Relaxed structures: In0.1875Ga0.8125As0.6875Sb0.3125/In0.0625Al0.5625Ga0.375As0.4375Sb0.5625 on InP(001)

Each layer is strained to the substrate's lattice, and an alloy is one quasirandom cell.

A superlattice of the two layers (Al13As28Ga29In6Sb20), relaxed in r2SCAN:
96
Lattice="8.3226 0 0 0 8.3226 0 0 0 35.654" pbc="T T T"
In 0.084 0.038 0.695
Ga 8.317 4.141 0.833
Ga 4.047 0.06 0.866
Ga 4.165 4.118 0.946
As 2.117 0.023 2.343
Sb 6.184 0.048 2.342
As 2.073 4.146 2.273
As 6.248 4.117 2.289
Ga 2.096 2.102 3.712
Ga 6.231 6.134 3.705
Ga 2.091 6.23 3.659
Ga 6.229 2.194 3.83
As 0.005 6.161 5.014
As 0.035 2.174 5.096
As 4.155 6.232 5.079
As 4.127 2.092 5.191
Ga 0.071 4.197 6.477
Ga 4.075 4.212 6.49
In 8.301 8.301 6.546
Ga 4.168 8.267 6.564
As 2.072 4.282 7.885
Sb 6.232 4.176 7.992
As 2.159 8.196 7.998
As 6.156 8.291 8.087
In 2.118 2.121 9.345
Ga 2.036 6.189 9.445
Ga 6.185 2.003 9.479
Ga 6.296 6.296 9.561
As 0.039 6.155 10.925
Sb 8.268 2.156 11.016
Sb 4.127 6.229 11.057
Sb 4.193 2.088 11.153
In 0.104 8.202 12.545
Ga 8.32 4.27 12.562
Ga 4.054 8.291 12.649
Ga 4.177 4.194 12.693
As 2.069 4.192 14.014
As 6.268 4.223 14.035
Sb 6.176 8.28 14.147
As 2.15 8.301 14.16
Ga 2.089 2.125 15.435
Ga 6.252 2.218 15.477
Ga 2.117 6.203 15.49
Ga 6.224 6.116 15.605
As 0.015 2.121 16.812
As 4.165 2.143 16.853
As 0.041 6.19 16.879
As 4.136 6.178 16.959
Al 8.317 0.015 18.126
Ga 4.188 0.03 18.217
Ga 0.077 4.129 18.268
Ga 4.084 4.122 18.362
Sb 2.057 0.108 19.721
As 2.04 4.051 19.734
Sb 6.292 0.011 19.808
Sb 6.285 4.15 19.838
Al 1.986 2.197 21.328
In 2.001 6.146 21.273
Al 6.374 6.246 21.423
Al 6.363 2.078 21.452
As 0.055 2.115 22.881
Sb 4.132 2.113 22.893
Sb 4.215 6.225 22.914
As 8.298 6.222 22.938
Al 0.094 0.012 24.244
Al 0.012 4.162 24.335
Ga 4.166 4.178 24.507
Al 4.036 8.319 24.452
As 2.042 4.177 25.803
As 6.3 4.188 25.796
As 2.005 8.301 25.814
Sb 6.287 8.311 25.824
Ga 2.054 2.084 27.163
Al 6.257 2.214 27.224
Ga 1.989 6.228 27.246
Al 6.357 6.122 27.33
Sb 0.012 2.102 28.777
Sb 4.139 2.103 28.766
As 0.032 6.182 28.775
Sb 4.136 6.216 28.797
Al 8.312 8.198 30.187
Ga 4.182 0.009 30.345
Ga 0.071 4.228 30.301
Ga 4.044 4.147 30.396
Sb 2.029 0.071 31.818
As 2.028 4.102 31.778
Sb 6.249 4.185 31.853
Sb 6.307 8.296 31.903
Al 1.963 2.226 33.347
In 2.027 6.13 33.405
Al 6.361 2.109 33.466
Al 6.33 6.214 33.527
Sb 4.122 2.121 34.907
As 0.039 2.232 34.882
As 8.276 6.11 34.993
Sb 4.214 6.225 35.082
